Relaxed point defects in MgCdZn2O4 (I-42m)

Each is one defect in a periodic cell, named by the atoms that it adds and removes. Nearby atoms may have rearranged, and its site needn't be the most stable one. Unless it was free, the lattice is the bulk crystal's, which may come from another functional.

O in place of one Zn atom (Cd10Mg10O41Zn19, charge +2), loosely relaxed in r2SCAN:
80
Lattice="-4.715 0 9.1932 -9.43 4.715 0 -7.0725 -7.0725 -4.5966" pbc="T T T"
O -15.259 -1.478 -3.477
O -12.846 -3.466 -3.364
O -8.27 -3.699 -3.132
Zn -11.824 -4.73 -2.265
O -7.524 -4.656 -2.318
Zn -14.091 -2.385 -2.273
Zn -11.795 0.011 -2.289
Zn -9.588 -2.268 -2.137
O -8.384 -5.51 -1.509
O -15.236 -3.623 -1.211
O -10.592 -3.615 -1.178
O -13.053 -1.079 -1.208
O -8.375 -1.076 -1.211
O -3.598 -1.035 -1.203
O -10.503 1.068 -1.216
O -5.58 -3.415 -1.058
Cd -16.485 -2.274 -0.09
Mg -9.478 -4.603 0.038
Cd -7.069 -2.349 0.011
Mg -14.107 0.009 0.034
Mg -9.441 0.008 0.044
Mg -4.777 0.004 -0.025
Cd -11.811 2.309 0.003
Cd -7.091 2.37 0.004
Cd -11.846 -2.335 0.094
O -10.482 -5.782 1.194
O -8.352 -3.613 1.244
O -15.249 -1.065 1.209
O -8.354 1.093 1.242
O -3.687 1.089 1.211
O -10.51 3.626 1.224
O -13.097 -3.653 1.275
O -10.509 -1.088 1.272
O -5.797 -1.054 1.26
O -13.032 1.051 1.305
Zn -2.462 -0.097 2.125
Zn -11.765 -4.718 2.298
Zn -4.718 -2.355 2.292
Zn -18.853 -2.335 2.305
Zn -14.175 -2.341 2.303
Zn -16.51 0.013 2.317
Zn -7.089 0.009 2.321
Zn -9.431 2.347 2.322
Zn -9.436 -2.361 2.353
Zn -11.781 -0.042 2.382
O -12.847 -5.995 3.368
O -10.714 -3.468 3.416
O -15.459 -3.418 3.369
O -17.585 -1.257 3.378
O -8.163 -1.269 3.395
O -3.423 -1.24 3.362
O -15.416 1.284 3.368
O -10.708 1.276 3.398
O -6.02 1.285 3.404
O -12.878 -1.362 3.455
Cd -14.256 -4.806 4.462
Mg -16.525 -2.349 4.607
Mg -7.06 -2.348 4.589
Cd -14.145 0.016 4.597
Cd -9.452 -0.015 4.635
Cd -4.725 0.009 4.602
Mg -11.783 2.387 4.59
Mg -7.1 2.359 4.625
Cd -9.43 -4.719 4.671
Mg -11.771 -2.429 4.664
O -10.689 3.537 5.744
O -8.125 -3.413 5.829
O -15.423 -1.282 5.821
O -5.988 -1.277 5.827
O -12.86 1.297 5.809
O -10.746 -1.309 5.859
O -8.175 1.281 5.851
Zn -9.374 -2.31 6.895
Zn -11.814 0.013 6.892
Zn -7.059 0.003 6.874
Zn -14.151 2.342 6.892
Zn -9.48 2.397 6.851
O -10.532 1.107 7.936
O -13.059 3.627 7.922
Mg -14.141 4.678 9.166

O in place of one Zn atom (Cd10Mg10O41Zn19, charge -2), loosely relaxed in r2SCAN:
80
Lattice="-4.715 0 9.1932 -9.43 4.715 0 -7.0725 -7.0725 -4.5966" pbc="T T T"
O -15.145 -1.725 -3.558
O -12.735 -3.531 -3.35
O -7.262 -3.55 -2.806
Zn -11.735 -4.801 -2.26
Zn -11.891 0.048 -2.285
Zn -14.036 -2.464 -2.233
Zn -9.645 -2.202 -2.205
O -15.192 -3.693 -1.176
O -10.528 -3.635 -1.183
O -13.011 -1.152 -1.16
O -8.396 -1.037 -1.232
O -10.567 1.064 -1.197
O -8.624 -6.068 -1.078
O -5.187 -3.332 -0.922
Cd -7.077 -2.599 -0.394
Cd -16.503 -2.331 -0.065
Mg -9.448 -4.762 0
Mg -14.087 -4.725 0.03
Mg -4.784 -0.052 -0.029
Mg -9.416 0.043 0.025
Cd -11.986 2.29 -0.019
Cd -7.084 2.465 0.006
Mg -9.442 4.615 -0.016
Cd -11.734 -2.362 0.119
Mg -14.055 -0.076 0.099
O -8.319 -3.646 1.141
O -5.891 -1.162 1.126
O -3.687 0.964 1.234
O -8.316 1.113 1.222
O -10.561 3.522 1.16
O -10.553 -5.774 1.272
O -13.042 -3.647 1.276
O -15.213 -1.136 1.258
O -10.421 -1.076 1.266
O -12.996 0.962 1.38
Zn -4.813 -2.421 2.19
Zn -7.03 -0.028 2.234
Zn -18.875 -2.36 2.303
Zn -9.331 -2.395 2.29
Zn -2.393 -0.15 2.281
Zn -16.551 -0.037 2.28
Zn -9.413 2.381 2.289
Zn -11.742 -4.675 2.379
Zn -14.127 -2.385 2.365
Zn -11.683 -0.037 2.4
O -15.46 1.224 3.348
O -12.965 3.295 3.345
O -12.817 -5.964 3.426
O -15.423 -3.451 3.417
O -10.639 -3.398 3.406
O -17.626 -1.269 3.371
O -12.789 -1.333 3.404
O -8.109 -1.267 3.361
O -5.981 1.227 3.401
O -10.65 1.307 3.415
Cd -14.142 -0.052 4.528
Cd -14.199 -4.831 4.649
Mg -7.055 -2.374 4.561
Mg -16.544 -2.344 4.59
Cd -4.636 -0.033 4.59
Cd -9.311 0.063 4.582
Mg -11.802 2.347 4.598
Mg -11.696 -2.366 4.711
Cd -9.568 -4.759 4.766
O -13.256 -3.135 5.649
O -8.164 -3.402 5.767
O -5.997 -1.28 5.785
O -15.535 -1.186 5.793
O -10.645 -1.126 5.804
O -12.909 1.247 5.781
O -10.719 3.417 5.832
O -8.1 1.33 5.865
Zn -9.369 -2.23 6.837
Zn -11.809 0.038 6.896
Zn -6.98 0.048 6.883
Zn -14.21 2.286 6.863
Zn -9.441 2.37 6.909
O -8.267 -0.937 7.944
O -13.123 3.565 7.866
O -10.546 1.108 7.986

O in place of one Zn atom (Cd10Mg10O41Zn19, charge +1, atomic moments summing to 0.9 μB), loosely relaxed in r2SCAN:
80
Lattice="-4.715 0 9.1932 -9.43 4.715 0 -7.0725 -7.0725 -4.5966" pbc="T T T"
O -15.239 -1.491 -3.488
O -12.837 -3.466 -3.373
O -8.29 -3.686 -3.142
Zn -11.822 -4.73 -2.267
O -7.547 -4.654 -2.311
Zn -14.079 -2.393 -2.265
Zn -11.795 0.014 -2.289
Zn -9.587 -2.269 -2.142
O -8.412 -5.519 -1.493
O -15.236 -3.623 -1.205
O -10.599 -3.607 -1.174
O -13.047 -1.078 -1.205
O -8.378 -1.074 -1.209
O -3.596 -1.026 -1.197
O -10.505 1.069 -1.211
O -5.567 -3.427 -1.054
Cd -16.497 -2.262 -0.102
Mg -9.477 -4.601 0.032
Cd -7.068 -2.357 -0.002
Mg -14.102 0.003 0.039
Mg -9.44 0.009 0.045
Mg -4.774 0.003 -0.025
Cd -11.821 2.314 0.003
Cd -7.09 2.374 0.002
Cd -11.845 -2.33 0.101
O -10.478 -5.778 1.19
O -8.354 -3.612 1.241
O -15.249 -1.07 1.206
O -8.353 1.094 1.24
O -3.692 1.088 1.208
O -10.511 3.625 1.222
O -13.096 -3.656 1.274
O -10.506 -1.085 1.274
O -5.799 -1.059 1.251
O -13.03 1.045 1.311
Zn -2.455 -0.082 2.132
Zn -11.762 -4.719 2.3
Zn -4.717 -2.353 2.291
Zn -18.853 -2.332 2.306
Zn -14.177 -2.344 2.301
Zn -16.511 0.013 2.316
Zn -7.087 0.006 2.318
Zn -9.434 2.349 2.323
Zn -9.435 -2.361 2.354
Zn -11.78 -0.043 2.388
O -12.839 -5.995 3.369
O -10.719 -3.463 3.422
O -15.459 -3.422 3.367
O -17.583 -1.258 3.378
O -8.163 -1.269 3.399
O -3.419 -1.238 3.361
O -15.417 1.286 3.368
O -10.705 1.274 3.406
O -6.02 1.284 3.403
O -12.881 -1.367 3.458
Cd -14.25 -4.809 4.465
Mg -16.522 -2.348 4.601
Mg -7.057 -2.346 4.589
Cd -14.144 0.017 4.594
Cd -9.454 -0.021 4.643
Cd -4.722 0.009 4.603
Mg -11.783 2.387 4.589
Mg -7.099 2.358 4.624
Cd -9.422 -4.709 4.667
Mg -11.784 -2.44 4.675
O -10.687 3.537 5.738
O -8.119 -3.412 5.824
O -15.423 -1.279 5.817
O -5.985 -1.276 5.821
O -12.86 1.296 5.804
O -8.174 1.281 5.847
O -10.755 -1.315 5.86
Zn -9.479 2.396 6.848
Zn -9.369 -2.306 6.896
Zn -11.817 0.014 6.892
Zn -7.056 0.002 6.878
Zn -14.154 2.343 6.892
O -10.532 1.106 7.935
O -13.059 3.625 7.921
Mg -14.14 4.676 9.167

O in place of one Zn atom (Cd10Mg10O41Zn19, charge -1, atomic moments summing to 0.9 μB), loosely relaxed in r2SCAN:
80
Lattice="-4.715 0 9.1932 -9.43 4.715 0 -7.0725 -7.0725 -4.5966" pbc="T T T"
O -15.221 -1.56 -3.489
O -12.77 -3.503 -3.348
O -7.222 -3.885 -3.005
Zn -14.077 -2.428 -2.261
Zn -11.833 0.026 -2.298
Zn -11.755 -4.768 -2.249
Zn -9.609 -2.238 -2.156
O -15.189 -3.687 -1.186
O -10.529 -3.628 -1.167
O -13.021 -1.117 -1.198
O -8.366 -1.064 -1.221
O -10.515 1.056 -1.222
O -8.648 -6.041 -1.055
O -5.535 -3.44 -1.105
Cd -7.087 -2.449 -0.092
Cd -16.507 -2.317 -0.096
Mg -9.46 -4.751 0.039
Mg -14.109 -4.732 0.039
Mg -14.135 -0.036 -0.007
Mg -9.407 0.032 0.023
Mg -4.752 -0.044 -0.007
Cd -11.851 2.314 -0.018
Cd -7.064 2.42 0.005
Mg -9.419 4.657 0.007
Cd -11.787 -2.347 0.102
O -8.353 -3.652 1.214
O -15.219 -1.108 1.22
O -10.455 -1.066 1.246
O -5.834 -1.118 1.203
O -13.044 1.008 1.25
O -3.677 1.006 1.243
O -8.31 1.094 1.23
O -10.524 3.558 1.191
O -10.552 -5.787 1.296
O -13.064 -3.647 1.277
Zn -4.769 -2.426 2.242
Zn -18.849 -2.361 2.3
Zn -14.15 -2.353 2.32
Zn -9.376 -2.365 2.302
Zn -2.384 -0.117 2.286
Zn -16.53 -0.045 2.29
Zn -11.747 0.002 2.325
Zn -7.034 -0.002 2.293
Zn -9.405 2.365 2.3
Zn -11.776 -4.704 2.361
O -12.846 -5.985 3.427
O -15.412 -3.436 3.41
O -10.664 -3.417 3.368
O -17.596 -1.28 3.384
O -12.827 -1.294 3.372
O -8.127 -1.265 3.376
O -15.451 1.23 3.358
O -5.97 1.245 3.421
O -10.676 1.282 3.389
O -12.931 3.301 3.352
Cd -14.241 -4.837 4.586
Mg -7.048 -2.362 4.572
Mg -16.524 -2.35 4.604
Mg -11.691 -2.331 4.59
Cd -14.132 -0.013 4.563
Cd -9.367 0.039 4.601
Cd -4.619 -0.029 4.589
Mg -11.775 2.352 4.602
Cd -9.504 -4.735 4.701
O -13.11 -3.201 5.687
O -8.132 -3.412 5.791
O -5.975 -1.282 5.797
O -15.457 -1.241 5.808
O -10.683 -1.214 5.813
O -12.867 1.253 5.806
O -10.695 3.423 5.832
O -8.117 1.293 5.87
Zn -9.372 -2.288 6.86
Zn -11.784 0.018 6.901
Zn -7.003 0.002 6.89
Zn -14.16 2.32 6.875
Zn -9.435 2.37 6.903
O -13.089 3.59 7.915
O -8.293 -1.012 7.967
O -10.516 1.085 7.985

Mg in place of one O atom (Cd10Mg11O39Zn20, charge +2), loosely relaxed in r2SCAN:
80
Lattice="-4.715 0 9.1932 -9.43 4.715 0 -7.0725 -7.0725 -4.5966" pbc="T T T"
O -12.754 -3.502 -3.449
Mg -16.26 -2.099 -2.397
Zn -11.719 -4.755 -2.303
Zn -13.669 -2.364 -2.256
Zn -9.487 -2.271 -2.315
Zn -11.776 0.072 -2.328
Zn -7.119 -4.226 -2.228
O -8.136 -5.834 -1.317
O -10.44 -3.662 -1.262
O -15.26 -3.402 -1.329
O -8.344 -1.09 -1.222
O -3.585 -1.054 -1.232
O -10.494 1.103 -1.2
O -5.752 -3.535 -1.126
O -12.96 -1.031 -1.117
Mg -9.358 -4.758 -0.062
Mg -14.172 -4.624 -0.071
Cd -7.051 2.367 -0.067
Mg -9.401 0.001 0.002
Mg -4.702 0.002 -0.021
Cd -11.792 2.362 0.003
Cd -11.629 -2.367 0.06
Cd -7.088 -2.271 0.13
Mg -14.11 0.047 0.062
Cd -16.47 -2.331 0.387
O -10.492 -5.804 1.129
O -13.05 -3.598 1.149
O -8.35 -3.67 1.197
O -8.295 1.093 1.196
O -3.583 1.096 1.162
O -10.359 3.799 1.187
O -10.412 -1.078 1.283
O -15.18 -0.977 1.332
O -5.733 -1.034 1.266
O -13.019 1.133 1.263
Zn -11.728 -4.666 2.212
Zn -4.724 -2.358 2.341
Zn -18.882 -2.3 2.296
Zn -14.069 -2.35 2.289
Zn -11.742 0.007 2.273
Zn -7.051 0.002 2.322
Zn -2.491 0.001 2.294
Zn -9.389 2.244 2.267
Zn -9.411 -2.449 2.367
Zn -16.579 0.041 2.405
O -12.959 -5.919 3.162
O -15.435 -3.401 3.281
O -12.788 -1.285 3.328
O -10.695 1.337 3.336
O -6.008 1.346 3.347
O -10.653 -3.56 3.438
O -8.135 -1.287 3.357
O -17.693 -1.228 3.44
O -3.435 -1.245 3.395
O -15.427 1.292 3.396
Cd -14.142 -4.672 4.507
Mg -11.727 -2.362 4.542
Mg -16.49 -2.321 4.519
Cd -14.135 -0.057 4.519
Cd -9.47 -0.034 4.537
Mg -7.143 -2.418 4.606
Cd -4.803 -0.001 4.61
Mg -11.792 2.357 4.59
Cd -9.757 -5.039 4.935
O -12.943 -3.329 5.741
O -8.213 1.342 5.686
O -8.256 -3.527 5.782
O -10.689 -1.308 5.816
O -6.048 -1.32 5.823
O -15.47 -1.245 5.797
O -12.847 1.205 5.752
O -10.757 3.417 5.852
Zn -7.188 0.036 6.736
Zn -14.147 2.247 6.767
Zn -9.374 -2.335 6.876
Zn -11.781 -0.036 6.872
Zn -9.445 2.32 6.892
O -13.05 3.545 7.822
O -10.502 1.045 7.943
Mg -4.937 -0.165 8.693

Mg in place of one O atom (Cd10Mg11O39Zn20, charge +4), loosely relaxed in r2SCAN:
80
Lattice="-4.715 0 9.1932 -9.43 4.715 0 -7.0725 -7.0725 -4.5966" pbc="T T T"
O -12.753 -3.515 -3.438
Mg -16.364 -2.189 -2.382
Zn -11.702 -4.781 -2.271
Zn -9.514 -2.269 -2.309
Zn -11.728 0.05 -2.279
Zn -13.545 -2.573 -2.055
Zn -7.321 -4.11 -2.042
O -15.254 -3.392 -1.376
O -8.129 -5.821 -1.331
O -10.437 -3.663 -1.238
O -5.761 -3.583 -1.176
O -8.332 -1.119 -1.232
O -12.991 -1.042 -1.16
O -3.547 -1.036 -1.205
O -10.463 1.127 -1.18
Mg -14.205 -4.651 -0.072
Mg -9.375 -4.754 -0.012
Mg -14.131 0.014 0.037
Mg -9.369 -0.003 -0.01
Mg -4.701 0.006 -0.011
Cd -11.874 2.262 0.012
Cd -7.03 2.326 -0.048
Cd -11.617 -2.361 0.097
Cd -7.058 -2.247 0.142
Cd -16.49 -2.352 0.409
O -13.083 -3.591 1.11
O -10.393 3.778 1.129
O -10.491 -5.787 1.181
O -8.327 -3.654 1.215
O -8.272 1.058 1.21
O -3.598 1.097 1.175
O -15.176 -1.008 1.297
O -10.427 -1.029 1.267
O -5.72 -1.037 1.278
O -13.087 1.092 1.279
Zn -11.793 -4.673 2.189
Zn -9.424 2.185 2.212
Zn -14.087 -2.372 2.291
Zn -18.909 -2.333 2.297
Zn -9.372 -2.339 2.301
Zn -11.786 -0.002 2.287
Zn -7.032 -0.007 2.346
Zn -2.542 -0.042 2.263
Zn -16.469 0.067 2.341
Zn -4.734 -2.359 2.359
O -12.965 -5.889 3.197
O -10.716 -3.453 3.33
O -15.448 -3.42 3.271
O -12.825 -1.293 3.327
O -10.719 1.336 3.308
O -17.602 -1.278 3.357
O -8.105 -1.291 3.412
O -3.453 -1.246 3.411
O -15.435 1.316 3.45
O -6.005 1.342 3.368
Cd -9.247 -4.513 4.423
Cd -14.18 -4.678 4.515
Mg -16.473 -2.353 4.531
Mg -11.769 -2.348 4.549
Cd -14.144 -0.067 4.528
Cd -9.513 -0.04 4.513
Cd -4.781 0.023 4.64
Mg -11.797 2.345 4.574
Mg -7.019 -2.298 4.701
O -12.956 -3.351 5.738
O -12.814 1.169 5.74
O -8.274 1.355 5.659
O -10.679 -1.342 5.809
O -15.485 -1.249 5.803
O -10.787 3.408 5.843
O -8.14 -3.423 5.878
O -5.96 -1.237 6.005
Zn -7.262 0.128 6.731
Zn -14.039 2.192 6.79
Zn -9.384 -2.294 6.922
Zn -11.759 -0.067 6.869
Zn -9.483 2.326 6.896
O -10.498 1.021 7.936
O -13.022 3.557 7.905
Mg -5.24 -0.45 8.438

Mg in place of one O atom (Cd10Mg11O39Zn20, charge +3, atomic moments summing to 0.5 μB), loosely relaxed in r2SCAN:
80
Lattice="-4.715 0 9.1932 -9.43 4.715 0 -7.0725 -7.0725 -4.5966" pbc="T T T"
O -12.756 -3.504 -3.439
Mg -16.27 -2.103 -2.457
Zn -11.709 -4.769 -2.286
Zn -9.496 -2.262 -2.311
Zn -11.748 0.068 -2.298
Zn -7.216 -4.154 -2.126
Zn -13.59 -2.467 -2.133
O -15.256 -3.381 -1.371
O -8.115 -5.824 -1.342
O -10.436 -3.658 -1.254
O -8.335 -1.098 -1.223
O -3.556 -1.037 -1.219
O -10.475 1.122 -1.182
O -5.746 -3.547 -1.142
O -12.969 -1.026 -1.119
Mg -14.189 -4.629 -0.08
Cd -7.042 2.353 -0.057
Mg -9.363 -4.759 -0.048
Mg -9.383 0.001 0.006
Mg -4.695 0.01 -0.014
Cd -11.849 2.302 0.013
Cd -11.611 -2.365 0.087
Cd -7.074 -2.256 0.144
Mg -14.131 0.029 0.068
Cd -16.481 -2.339 0.362
O -10.491 -5.798 1.144
O -13.067 -3.591 1.128
O -8.336 -3.669 1.199
O -8.283 1.084 1.207
O -3.583 1.098 1.174
O -10.374 3.791 1.16
O -10.405 -1.064 1.288
O -15.198 -0.994 1.326
O -5.722 -1.033 1.272
O -13.054 1.105 1.284
Zn -11.758 -4.673 2.195
Zn -9.405 2.23 2.242
Zn -14.088 -2.363 2.288
Zn -18.894 -2.317 2.291
Zn -11.752 -0.002 2.282
Zn -7.041 -0.001 2.332
Zn -2.494 -0.011 2.287
Zn -9.382 -2.421 2.351
Zn -4.731 -2.357 2.357
Zn -16.549 0.049 2.397
O -12.972 -5.901 3.164
O -15.442 -3.41 3.286
O -12.802 -1.296 3.321
O -10.705 1.342 3.32
O -10.675 -3.526 3.395
O -8.117 -1.289 3.382
O -17.668 -1.249 3.418
O -3.439 -1.241 3.399
O -15.43 1.3 3.423
O -6.007 1.346 3.356
Cd -14.155 -4.675 4.514
Mg -11.742 -2.357 4.541
Mg -16.483 -2.332 4.529
Cd -14.136 -0.068 4.514
Cd -9.493 -0.036 4.512
Mg -7.096 -2.375 4.648
Cd -4.796 0.005 4.621
Mg -11.791 2.356 4.582
Cd -9.582 -4.859 4.768
O -12.945 -3.334 5.74
O -12.827 1.183 5.739
O -8.253 1.36 5.659
O -8.208 -3.486 5.83
O -10.682 -1.32 5.81
O -15.476 -1.241 5.804
O -10.762 3.421 5.841
O -6.012 -1.287 5.907
Zn -7.236 0.089 6.705
Zn -14.093 2.21 6.765
Zn -9.372 -2.304 6.894
Zn -11.766 -0.048 6.874
Zn -9.463 2.332 6.896
O -10.497 1.038 7.942
O -13.035 3.545 7.851
Mg -5.14 -0.353 8.535

Cd in place of one O atom (Cd11Mg10O39Zn20, charge +2), loosely relaxed in r2SCAN:
80
Lattice="-4.715 0 9.1932 -9.43 4.715 0 -7.0725 -7.0725 -4.5966" pbc="T T T"
O -12.719 -3.527 -3.417
Cd -15.93 -1.788 -2.856
Zn -11.679 -4.796 -2.273
Zn -9.517 -2.241 -2.287
Zn -11.787 0.065 -2.296
Zn -7.269 -4.158 -2.095
Zn -13.569 -2.532 -2.07
O -8.221 -5.78 -1.312
O -15.196 -3.486 -1.323
O -10.46 -3.635 -1.224
O -8.341 -1.072 -1.211
O -3.598 -1.064 -1.225
O -10.49 1.109 -1.192
O -5.78 -3.528 -1.118
O -12.957 -1.041 -1.09
Mg -14.164 -4.676 -0.032
Mg -9.399 -4.744 -0.012
Mg -9.389 0.026 0.02
Mg -4.692 0.014 -0.009
Cd -11.864 2.294 0.008
Cd -7.038 2.372 -0.039
Cd -11.623 -2.356 0.141
Mg -14.154 0.021 0.06
Cd -16.483 -2.343 0.16
Cd -7.09 -2.24 0.162
O -10.418 3.72 1.132
O -10.503 -5.808 1.177
O -8.348 -3.657 1.214
O -13.066 -3.607 1.167
O -8.289 1.107 1.218
O -3.561 1.071 1.186
O -15.231 -1.034 1.285
O -10.399 -1.044 1.303
O -5.728 -1.018 1.278
O -13.075 1.092 1.28
Zn -11.759 -4.686 2.238
Zn -14.122 -2.357 2.28
Zn -18.853 -2.33 2.284
Zn -11.758 0.015 2.29
Zn -7.045 0.024 2.335
Zn -2.405 -0.021 2.293
Zn -9.392 2.312 2.262
Zn -9.386 -2.41 2.369
Zn -4.728 -2.348 2.352
Zn -16.552 0.015 2.372
O -12.986 -5.936 3.169
O -15.43 -3.417 3.318
O -12.815 -1.294 3.311
O -10.696 1.348 3.315
O -10.677 -3.507 3.399
O -17.655 -1.253 3.421
O -8.111 -1.275 3.382
O -3.424 -1.249 3.389
O -15.436 1.29 3.398
O -5.978 1.325 3.383
Cd -14.136 -4.687 4.535
Mg -11.759 -2.353 4.544
Mg -16.483 -2.334 4.546
Cd -14.145 -0.066 4.507
Cd -9.496 -0.028 4.51
Mg -7.109 -2.395 4.629
Cd -4.768 -0.025 4.629
Mg -11.776 2.361 4.581
Cd -9.623 -4.902 4.782
O -12.822 1.18 5.725
O -8.25 1.329 5.691
O -8.227 -3.49 5.811
O -12.975 -3.296 5.757
O -10.696 -1.308 5.804
O -15.483 -1.224 5.807
O -10.723 3.439 5.813
O -6.024 -1.312 5.885
Zn -7.241 0.043 6.73
Zn -14.111 2.187 6.751
Zn -9.407 -2.333 6.883
Zn -11.76 -0.033 6.882
Zn -9.452 2.357 6.891
O -13.027 3.513 7.808
O -10.493 1.058 7.948
Mg -5.107 -0.368 8.539

Cd in place of one O atom (Cd11Mg10O39Zn20, charge +4), loosely relaxed in r2SCAN:
80
Lattice="-4.715 0 9.1932 -9.43 4.715 0 -7.0725 -7.0725 -4.5966" pbc="T T T"
O -12.717 -3.562 -3.453
Cd -15.998 -1.813 -2.64
Zn -11.675 -4.829 -2.27
Zn -9.551 -2.238 -2.289
Zn -11.75 0.065 -2.277
Zn -13.483 -2.628 -2.06
Zn -7.387 -4.038 -2.043
O -8.198 -5.759 -1.309
O -15.19 -3.455 -1.341
O -10.472 -3.642 -1.227
O -5.791 -3.59 -1.187
O -13.029 -1.051 -1.174
O -8.342 -1.111 -1.214
O -3.562 -1.062 -1.203
O -10.476 1.116 -1.174
Mg -14.164 -4.687 -0.032
Mg -9.413 -4.73 0.012
Mg -14.16 0.011 0.044
Mg -9.378 0.008 0.018
Mg -4.689 -0.002 0.003
Cd -11.864 2.274 0.023
Cd -7.034 2.3 -0.05
Cd -11.646 -2.344 0.114
Cd -7.078 -2.249 0.168
Cd -16.509 -2.374 0.264
O -13.073 -3.594 1.143
O -10.502 -5.807 1.192
O -8.35 -3.649 1.235
O -8.289 1.081 1.231
O -3.559 1.059 1.19
O -10.36 3.777 1.151
O -15.225 -1.034 1.271
O -10.435 -1.042 1.283
O -5.732 -1.037 1.282
O -13.093 1.085 1.269
Zn -11.79 -4.685 2.198
Zn -18.884 -2.357 2.276
Zn -14.113 -2.356 2.28
Zn -9.392 -2.356 2.332
Zn -16.496 0.042 2.339
Zn -11.777 0.018 2.293
Zn -7.046 0.005 2.345
Zn -2.425 -0.032 2.295
Zn -9.391 2.28 2.255
Zn -4.73 -2.356 2.358
O -12.958 -5.917 3.204
O -15.443 -3.423 3.272
O -12.839 -1.276 3.311
O -10.699 1.343 3.305
O -10.729 -3.473 3.363
O -17.624 -1.287 3.377
O -8.123 -1.285 3.402
O -3.424 -1.257 3.386
O -15.442 1.299 3.422
O -5.984 1.319 3.379
Cd -14.193 -4.695 4.509
Cd -9.323 -4.595 4.486
Mg -16.469 -2.362 4.528
Mg -11.792 -2.33 4.542
Cd -14.152 -0.059 4.53
Cd -9.509 -0.027 4.522
Cd -4.757 -0.017 4.621
Mg -11.791 2.336 4.575
Mg -7.053 -2.331 4.661
O -13.013 -3.306 5.722
O -12.823 1.173 5.749
O -8.244 1.323 5.692
O -10.695 -1.335 5.808
O -15.511 -1.233 5.803
O -10.759 3.403 5.827
O -8.174 -3.437 5.864
O -5.975 -1.28 5.943
Zn -7.232 0.063 6.739
Zn -14.071 2.196 6.785
Zn -9.4 -2.294 6.912
Zn -11.764 -0.06 6.882
Zn -9.469 2.323 6.889
O -10.483 1.016 7.939
O -13.014 3.54 7.886
Mg -5.182 -0.43 8.5

Cd in place of one O atom (Cd11Mg10O39Zn20, charge +3, atomic moments summing to 0.7 μB), relaxed in r2SCAN:
80
Lattice="-4.715 0 9.1932 -9.43 4.715 0 -7.0725 -7.0725 -4.5966" pbc="T T T"
O -12.722 -3.54 -3.431
Cd -15.955 -1.788 -2.796
Zn -11.679 -4.814 -2.273
Zn -9.53 -2.238 -2.29
Zn -11.769 0.067 -2.28
Zn -7.325 -4.088 -2.057
Zn -13.524 -2.574 -2.058
O -8.196 -5.771 -1.328
O -15.198 -3.456 -1.347
O -10.462 -3.64 -1.23
O -8.341 -1.09 -1.21
O -3.574 -1.059 -1.213
O -10.484 1.116 -1.178
O -5.781 -3.547 -1.142
O -12.988 -1.043 -1.12
Mg -14.168 -4.674 -0.039
Mg -9.403 -4.743 -0.008
Mg -9.384 0.017 0.023
Mg -4.69 0.007 -0.003
Cd -11.867 2.285 0.024
Cd -7.034 2.336 -0.045
Cd -11.627 -2.353 0.128
Mg -14.16 0.018 0.062
Cd -16.493 -2.353 0.192
Cd -7.088 -2.242 0.173
O -10.391 3.75 1.135
O -10.501 -5.811 1.177
O -8.351 -3.659 1.222
O -13.069 -3.6 1.153
O -8.289 1.096 1.225
O -3.559 1.065 1.188
O -15.236 -1.033 1.285
O -10.413 -1.049 1.299
O -5.729 -1.026 1.281
O -13.082 1.089 1.281
Zn -11.77 -4.686 2.212
Zn -14.121 -2.357 2.279
Zn -18.865 -2.345 2.276
Zn -11.763 0.015 2.294
Zn -7.046 0.015 2.34
Zn -2.411 -0.025 2.296
Zn -9.392 2.305 2.253
Zn -9.383 -2.391 2.356
Zn -4.731 -2.353 2.358
Zn -16.539 0.021 2.367
O -12.969 -5.926 3.183
O -15.436 -3.419 3.3
O -12.825 -1.288 3.309
O -10.695 1.35 3.307
O -10.696 -3.499 3.386
O -17.653 -1.269 3.413
O -8.116 -1.28 3.393
O -3.424 -1.251 3.387
O -15.442 1.291 3.409
O -5.983 1.323 3.38
Cd -14.161 -4.691 4.522
Mg -16.476 -2.346 4.54
Mg -11.771 -2.342 4.541
Cd -14.148 -0.064 4.514
Cd -9.502 -0.025 4.512
Mg -7.089 -2.372 4.645
Cd -4.769 -0.024 4.624
Mg -11.78 2.351 4.577
Cd -9.511 -4.782 4.679
O -12.987 -3.302 5.741
O -12.82 1.175 5.733
O -8.247 1.331 5.688
O -8.208 -3.471 5.84
O -10.693 -1.321 5.805
O -15.496 -1.225 5.808
O -10.734 3.427 5.815
O -6.004 -1.302 5.915
Zn -7.238 0.057 6.73
Zn -14.09 2.184 6.765
Zn -9.399 -2.307 6.9
Zn -11.762 -0.049 6.881
Zn -9.46 2.343 6.891
O -13.019 3.523 7.842
O -10.488 1.037 7.942
Mg -5.156 -0.414 8.504
